Relaxed crystal structures

BaMgS2 (Cmcm), relaxed in r2SCAN+rVV10:
{"group": "Cmcm", "cell": {"a": 4.137, "b": 14.121, "c": 7.124}, "sites": [["Ba", "4c", 0, 0.3798, 0.25], ["Mg", "4c", 0, 0.1153, 0.25], ["S", "4a", 0, 0, 0], ["S", "4c", 0, 0.7076, 0.25]]}

LiAlS2 (I-42d), relaxed in r2SCAN+rVV10:
{"group": "I-42d", "cell": {"a": 5.544, "c": 10.185}, "sites": [["Li", "4a", 0, 0, 0], ["Al", "4b", 0, 0, 0.5], ["S", "8d", 0.2754, 0.25, 0.125]]}

NaAlS2 (I-42d), relaxed in r2SCAN+rVV10:
{"group": "I-42d", "cell": {"a": 6.294, "c": 8.928}, "sites": [["Na", "4a", 0, 0, 0], ["Al", "4b", 0, 0, 0.5], ["S", "8d", 0.3152, 0.25, 0.125]]}

KAlS2 (I4/mcm), relaxed in r2SCAN+rVV10:
{"group": "I4/mcm", "cell": {"a": 7.667, "c": 6.114}, "sites": [["K", "4a", 0, 0, 0.25], ["Al", "4b", 0, 0.5, 0.25], ["S", "8h", 0.1558, 0.6558, 0]]}

KAlS2 (I-42d), relaxed in r2SCAN+rVV10:
{"group": "I-42d", "cell": {"a": 6.845, "c": 8.363}, "sites": [["K", "4a", 0, 0, 0], ["Al", "4b", 0, 0, 0.5], ["S", "8d", 0.3486, 0.25, 0.125]]}

LiAlS2 (Pmc21), relaxed in r2SCAN+rVV10:
{"group": "Pmc2_1", "cell": {"a": 3.684, "b": 6.85, "c": 6.186}, "sites": [["Al", "2a", 0, 0.3445, 0], ["Li", "2b", 0.5, 0.835, 0.999], ["S", "2a", 0, 0.3513, 0.3652], ["S", "2b", 0.5, 0.8231, 0.3904]]}

NaAlS2 (I4/mcm), relaxed in r2SCAN+rVV10:
{"group": "I4/mcm", "cell": {"a": 7.208, "c": 6.03}, "sites": [["Na", "4a", 0, 0, 0.25], ["Al", "4b", 0, 0.5, 0.25], ["S", "8h", 0.1665, 0.6665, 0]]}

LiAlS2 (Pna21), relaxed in r2SCAN+rVV10:
{"group": "Pna2_1", "cell": {"a": 6.485, "b": 7.833, "c": 6.185}, "sites": [["Li", "4a", 0.0845, 0.6224, 0], ["Al", "4a", 0.0744, 0.1259, 0.0043], ["S", "4a", 0.0647, 0.1144, 0.3694], ["S", "4a", 0.0944, 0.6382, 0.3921]]}
